Relaxed structures: amorphous Si53Al28Y14Ti5 oxynitride with 36% N

A learned potential made each cell by melting and quenching, and set its density. DFT then relaxed only the atoms.

A cell of the glass (Al9N17O30Si16Ti2Y4), relaxed in r2SCAN:
78
Lattice="9.8665 0 0 0 9.8665 0 0 0 9.8665" pbc="T T T"
Y 0.23 1.96 0.418
O 5.196 3.689 0.39
N 3.573 5.842 0.389
O 7.948 5.847 0.422
N 1.659 7.854 0.509
Si 1.977 6.203 0.844
N 9.316 9.745 0.9
N 4.135 1.404 1.112
O 7.103 8.388 1.124
O 8.09 2.708 1.402
Al 0.79 8.801 1.747
Si 4.72 2.943 1.781
Y 5.392 6.986 1.787
O 1.121 2.991 2.001
Si 8.145 9.261 2.021
Y 8.505 4.84 2.226
O 2.061 9.802 2.437
Si 3.678 0.436 2.455
N 1.411 5.7 2.473
N 3.705 3.987 2.645
Si 7.51 2.137 2.832
Si 2.028 4.037 2.839
O 6.421 5.349 2.773
O 4.808 9.137 2.765
O 9.294 8.287 3.021
N 7.475 0.48 3.083
N 5.854 2.611 3.078
N 3.475 1.433 3.823
O 8.531 2.994 3.809
Al 5.01 4.831 3.791
O 4.385 6.576 3.793
Al 6.115 9.493 4.058
O 7.002 7.96 4.156
Al 1.111 5.845 4.351
Ti 2.003 0.37 4.452
Si 4.85 2.168 4.506
N 1.448 3.957 4.517
Si 8.561 7.796 4.558
N 9.144 6.157 4.759
N 2.601 8.653 4.913
Al 0.026 2.823 4.969
Si 3.632 7.326 5.1
N 4.62 3.681 5.345
N 5.524 0.81 5.381
N 0.676 1.217 5.515
N 2.528 6.098 5.541
O 8.895 8.716 5.834
O 6.808 5.219 5.92
Ti 2.748 4.417 6.087
Si 8.406 5.294 6.101
O 4.825 7.561 6.154
O 8.884 3.666 6.257
Al 9.846 0.075 6.708
Al 5.758 4.088 6.874
Si 5.61 0.95 7.07
O 6.496 2.323 7.197
O 1.438 4.404 7.367
Al 8.152 2.747 7.735
N 8.9 5.894 7.712
O 4.295 4.585 7.814
Al 5.098 7.98 7.782
O 6.181 9.469 7.824
O 8.765 0.988 7.91
O 4.288 1.339 8.009
O 0.734 8.873 7.98
O 6.947 4.277 8.309
Si 0.285 4.846 8.391
O 6.44 7.002 8.539
O 3.536 8.41 8.472
O 9.405 3.432 8.825
Si 7.487 5.731 8.763
Y 8.181 8.805 8.915
Si 2.05 8.779 8.975
O 2.132 0.583 9.4
Si 3.459 1.577 9.399
O 2.863 3.109 9.384
Si 3.947 4.426 9.426
O 0.891 5.368 9.776

A cell of the glass (Al9N18O32Si18TiY5), relaxed in r2SCAN:
83
Lattice="10.1214 0 0 0 10.1214 0 0 0 10.1214" pbc="T T T"
O 2.834 8.339 0.058
Al 2.157 4.068 0.194
O 5.301 10.111 0.16
N 0.835 2.692 0.363
Si 9.555 3.602 0.697
Y 6.951 5.911 1.013
Y 6.62 1.734 1.179
O 1.004 0.093 1.271
O 7.398 9.293 1.386
O 10.092 4.861 1.635
Al 2.012 8.765 1.578
O 8.731 2.546 1.683
O 2.942 4.061 1.781
O 6.38 3.675 2.152
O 1.336 7.241 2.16
O 5.348 6.392 2.298
Si 0.042 6.233 2.534
N 8.701 7.072 2.502
O 3.361 1.532 2.591
Y 0.137 1.496 2.837
Si 7.893 8.529 2.818
O 3.155 9.099 2.891
Si 3.193 3.119 3.057
O 5.603 0.472 3.248
Si 3.986 0.288 3.485
Si 6.174 3.742 3.78
Si 5.669 6.692 3.821
N 8.497 9.887 3.804
O 4.522 3.498 3.939
O 6.705 8.01 3.877
N 1.784 2.913 4.087
N 0.549 5.627 4.069
Y 2.338 7.182 4.296
Al 6.876 0.656 4.491
N 6.558 5.304 4.478
N 7.123 2.511 4.63
O 4.394 7.012 4.743
O 0.471 8.21 4.71
Si 0.952 4.212 4.913
O 0.515 0.648 4.97
N 3.569 0.431 5.147
Si 9.637 9.458 5.114
Al 2.026 1.484 5.392
O 9.649 3.477 5.372
Y 8.997 6.565 5.466
Si 8.178 2.921 5.965
O 2.011 4.867 6.022
O 6.137 9.983 5.982
Al 6.283 5.283 6.278
Si 4.58 0.23 6.533
N 8.875 8.763 6.487
O 8.408 1.54 6.841
O 1.978 2.14 6.958
N 7.498 4.098 6.98
O 6.577 6.981 6.998
O 4.764 5.097 7.064
Al 7.092 8.751 7.053
O 9.773 5.84 7.243
O 4.495 1.609 7.427
Ti 3.024 4.954 7.601
O 4.311 9.214 7.663
O 1.353 8.182 8.068
Si 3.07 2.066 8.152
Al 9.761 8.759 8.279
O 3.623 6.659 8.424
Si 8.286 1.025 8.457
Al 5.466 6.425 8.469
N 7.4 9.643 8.637
Si 7.475 3.892 8.678
N 3.177 3.611 8.843
Si 9.855 5.887 8.851
N 9.85 0.441 8.957
Si 2.218 7.244 9.041
O 6.263 4.889 9.217
N 2.611 0.895 9.306
N 7.458 2.288 9.278
O 9.299 7.35 9.317
Al 3.851 9.682 9.324
N 1.45 5.715 9.364
N 8.865 4.575 9.549
N 6.058 7.472 9.81
Si 1.014 1.045 9.906
Si 6.564 9.015 10.015

A cell of the glass (Al9N17O30Si16Ti2Y4), relaxed in r2SCAN:
78
Lattice="9.8665 0 0 0 9.8665 0 0 0 9.8665" pbc="T T T"
O 0.724 7.833 0.077
O 0.745 1.655 0.396
Si 2.406 1.885 0.43
O 8.244 2.593 0.528
O 2.901 6.404 0.527
O 0.66 4.83 0.657
Si 7.518 3.998 0.976
Al 2.348 4.758 1.017
O 5.144 0.176 1.098
N 8.635 9.68 1.099
Si 9.169 1.425 1.268
O 5.917 3.86 1.268
Si 1.85 7.532 1.288
Al 9.469 5.882 1.574
O 2.738 8.799 1.647
O 2.989 1.637 1.9
O 8.176 7.214 2.035
Al 3.876 0.142 2.255
O 3.398 4.346 2.341
N 8.346 4.595 2.409
N 1.086 6.689 2.544
Si 5.036 4.305 2.592
Si 8.346 8.818 2.592
N 9.281 1.865 2.873
Al 7.286 6.018 3.102
N 5.53 5.77 3.227
O 7.055 9.243 3.476
Si 9.071 3.44 3.556
O 5.094 3.043 3.655
N 9.715 8.848 3.65
Al 0.231 0.729 4.044
O 0.699 3.879 3.965
Si 0.961 7.605 4.017
O 4.409 9.838 4.028
O 2.003 1.039 4.246
Y 2.689 3.312 4.256
O 2.438 8.283 4.449
O 7.964 3.483 4.706
O 7.788 6.572 4.652
Si 2.974 9.758 4.899
Al 6.331 3.011 4.968
Al 6.194 9.701 4.95
O 2.888 5.291 5.233
Y 4.978 6.327 5.314
O 9.514 0.986 5.606
N 0.576 6.867 5.559
N 6.367 1.417 5.864
O 5.582 4.349 5.876
Ti 8.572 7.238 6.038
N 6.331 8.254 6.216
Si 1.753 5.796 6.324
N 3.069 0.144 6.529
O 3.563 2.915 7.013
O 0.986 4.656 7.146
Si 9.629 0.875 7.159
O 8.143 5.945 7.222
N 2.792 6.664 7.426
Si 2.851 1.534 7.464
Si 6.799 1.632 7.492
Al 5.028 3.913 7.463
O 1.173 1.748 7.597
O 8.465 1.87 7.776
N 9.566 9.174 7.785
Si 6.133 8.587 7.86
Y 1.951 8.65 7.971
O 6.189 2.927 8.225
N 5.511 5.61 8.266
N 6.213 0.327 8.429
Si 7.182 5.982 8.558
Y 0.031 3.679 8.72
Ti 4.02 6.604 8.789
O 7.306 7.698 8.837
N 4.609 8.358 8.769
N 3.243 0.931 9.08
Si 4.803 0.118 9.414
Al 8.972 8.676 9.453
N 8.027 5.165 9.734
O 2.583 3.413 9.761

A cell of the glass (Al9N18O32Si18TiY5), relaxed in r2SCAN:
83
Lattice="10.1214 0 0 0 10.1214 0 0 0 10.1214" pbc="T T T"
O 7.375 3.379 0.031
Y 8.194 8.342 0.228
O 7.63 0.578 0.277
N 8.355 5.799 0.719
O 2.661 6.047 0.672
Si 6.116 0.663 0.848
O 0.59 4.331 0.93
O 4.716 3.888 1.038
O 5.314 6.601 1.004
Si 4.778 8.1 1.122
O 6.052 9.148 1.318
O 0.848 0.029 1.553
Al 3.983 5.499 1.554
Si 9.54 5.014 1.728
Y 6.617 3.709 2.149
N 6.03 1.461 2.339
O 3.83 8.278 2.415
O 8.789 3.689 2.576
N 8.797 8.817 2.591
O 3.189 1.52 2.889
Si 0.165 9.802 2.947
N 0.013 5.95 3.062
Si 4.697 1.649 3.39
N 3.968 5.743 3.442
Si 9.475 7.5 3.546
Si 4.207 7.428 3.811
Y 6.892 9.657 3.825
O 4.887 3.242 3.861
N 0.259 1.191 3.958
Al 1.995 2.014 4.037
Al 9.243 2.725 4.002
N 5.909 7.597 3.955
N 0.701 8.493 3.961
N 2.131 3.893 4.262
Si 0.865 5.065 4.36
O 7.776 1.911 4.537
Si 3.797 4.404 4.496
O 4.929 0.553 4.603
O 8.4 7.106 4.79
O 9.786 4.117 5.053
Si 6.758 6.745 5.112
N 3.282 8.183 5.078
Si 1.608 7.977 5.319
O 6.969 5.124 5.487
O 1.109 6.321 5.474
O 2.35 1.046 5.552
Al 3.713 9.931 5.753
Al 0.628 0.553 5.858
Si 7.861 1.403 6.086
N 4.311 4.403 6.145
N 7.512 9.894 6.17
N 6.32 7.432 6.596
N 0.963 8.994 6.572
O 9.441 1.527 6.659
Y 8.991 5.551 6.785
Al 6.118 4.148 6.858
O 7.062 2.554 6.982
Si 7.466 8.543 7.226
N 4.31 9.636 7.449
Si 3.622 4.775 7.656
N 8.855 7.654 7.684
Ti 4.999 7.878 7.878
Si 0.204 8.438 7.995
O 7.109 5.087 8.149
N 3.869 6.4 8.089
O 2.044 4.658 8.279
O 4.607 3.683 8.511
O 9.39 4.277 8.65
O 6.693 8.694 8.717
O 1.063 7.381 8.828
Y 8.451 1.878 8.876
Si 3.908 0.015 9.011
O 2.362 0.268 9.132
O 9.843 9.598 9.126
Al 2.375 6.372 9.168
Si 8.017 4.754 9.511
O 0.273 2.04 9.571
Al 1.128 3.599 9.58
O 4.177 8.664 9.824
N 4.874 1.23 9.89
Si 4.202 2.879 9.93
Al 0.952 0.505 10.03
O 2.64 2.821 10.047

A cell of the glass (Al9N17O30Si16Ti2Y4), relaxed in r2SCAN:
78
Lattice="9.8665 0 0 0 9.8665 0 0 0 9.8665" pbc="T T T"
Al 8.158 2.058 0.079
Si 1.422 2.493 0.213
O 8.701 5.156 0.336
O 1.391 4.112 0.423
O 0.901 7.043 0.425
O 4.534 4.704 0.466
Ti 7.113 8.821 0.529
O 7.257 0.726 0.742
Si 3.005 0.387 1.099
O 7.344 3.259 1.13
O 4.524 0.825 1.304
N 1.681 1.457 1.581
O 6.409 5.754 1.944
Si 4.799 5.226 2.017
Al 8.292 4.582 2.146
Al 0.342 7.367 2.058
N 9.55 9.131 2.159
N 2.496 9.083 2.264
Y 6.029 1.851 2.429
Si 1.049 0.198 2.593
N 6.885 8.423 2.593
O 8.86 6.327 2.736
N 4.408 6.811 2.778
O 9.805 3.935 2.939
N 4.794 3.925 3.071
Si 6.114 7.027 3.095
N 1.631 6.685 3.187
Si 2.944 7.703 3.169
Si 8.23 9.277 3.293
O 7.808 0.97 3.544
O 7.448 3.804 3.658
Al 1.021 5.076 3.758
O 3.894 1.808 4.179
Si 3.643 3.426 4.226
N 0.941 0.611 4.283
O 2.13 3.863 4.322
Al 8.607 6.764 4.42
Y 9.08 2.551 4.616
Al 6.117 4.204 4.705
N 6.677 6.302 4.676
O 3.184 8.711 4.677
Al 2.715 0.705 4.827
N 8.811 8.532 4.753
O 9.783 5.699 5.216
O 4.4 4.203 5.503
Si 0.058 9.576 5.564
O 6.507 2.871 5.893
O 2.877 6.498 5.925
Si 2.792 8.058 6.194
Si 6.615 6.669 6.387
O 1.192 8.578 6.429
O 2.594 1.195 6.505
N 9.292 0.838 6.606
N 9.627 3.552 6.69
Al 3.863 5.359 6.736
O 6.488 8.244 6.7
Si 9.512 5.193 6.777
O 7.93 5.855 7.029
O 5.477 5.908 7.242
Si 6.19 2.287 7.395
N 3.765 8.668 7.383
N 5.369 0.813 7.618
Si 9.247 2.186 7.627
Si 5.401 8.956 7.712
O 0.426 5.996 7.947
Ti 3.426 0.833 8.005
O 3.067 4.858 8.157
N 7.617 2.572 8.269
O 5.214 3.393 8.271
Y 0.605 8.589 8.786
Si 3.79 3.786 9.082
Y 6.893 4.768 9.123
O 5.748 8.443 9.242
N 0.024 1.911 9.253
N 2.962 2.341 9.258
O 8.438 8.34 9.372
O 2.517 9.676 9.467
Al 0.492 5.455 9.648

A cell of the glass (Al9N18O32Si17Ti2Y5), relaxed in r2SCAN:
83
Lattice="10.098 0 0 0 10.098 0 0 0 10.098" pbc="T T T"
O 6.215 10.072 0.022
N 8.798 0.968 0.343
O 6.044 7.5 0.28
N 6.476 2.64 0.401
Si 1.491 7.15 0.4
O 1.161 5.498 0.521
Ti 2.543 0.847 0.66
O 3.896 2.045 0.756
Si 9.663 2.349 0.891
Al 9.44 9.387 0.917
Si 7.529 6.963 0.996
O 1.141 1.991 1.067
O 4.614 5.022 1.085
Y 4.169 7.456 1.553
N 8.093 8.406 1.715
N 3.147 9.647 1.93
N 7.194 5.49 1.952
N 1.861 7.282 2.091
O 0.468 9.669 2.232
Y 5.39 1.471 2.281
O 9.118 3.127 2.358
Si 5.554 4.894 2.409
Al 1.197 5.565 2.369
Si 1.8 8.893 2.692
Si 8.469 4.804 2.968
O 5.43 3.453 3.058
O 2.267 4.422 3.117
O 7.751 0.786 3.209
N 9.711 5.919 3.165
Si 7.727 9.204 3.2
O 4.921 6.151 3.314
O 6.094 8.997 3.455
Al 8.43 2.266 3.976
N 4.388 0.825 4.327
N 7.831 4.013 4.298
Al 9.831 7.319 4.385
O 1.548 8.491 4.355
O 8.602 8.539 4.375
Si 2.271 4.241 4.703
Si 5.237 9.549 4.773
Al 4.548 6.417 5.032
O 0.737 4.076 5.195
N 4.195 8.265 5.201
O 3.044 2.927 5.342
Si 3.517 1.386 5.609
O 8.968 1.893 5.607
N 2.98 5.517 5.616
Si 2.601 8.779 5.702
Si 7.096 4.309 5.799
O 5.828 5.413 5.844
O 6.314 0.058 5.907
O 0.035 6.841 6.025
O 6.21 2.913 6.052
N 2.296 0.335 6.151
Ti 9.922 3.631 6.697
Al 1.608 6.253 6.653
Si 6.139 1.437 6.794
O 4.478 1.614 7.032
Y 4.213 4.023 7.12
N 8.236 4.431 7.067
N 2.242 7.92 7.145
Al 8.98 1.128 7.208
O 9.987 9.767 7.463
Si 1.327 0.588 7.629
N 0.509 2.129 7.684
O 0.898 5.071 7.81
N 7.322 1.391 8.025
Y 9.237 7.614 7.988
O 7.354 8.485 8.259
O 4.689 8.781 8.395
Si 3.046 8.558 8.549
O 5.492 4.35 8.692
N 2.294 0.023 8.957
O 2.977 3.761 9.066
Si 6.092 8.715 9.192
Al 1.278 4.181 9.325
Y 7.555 4.335 9.28
N 2.931 7.388 9.733
Si 7.19 1.305 9.774
O 8.321 6.402 9.786
O 9.699 3.582 9.908
O 0.243 8.119 9.991
Al 4.588 3.58 10.066
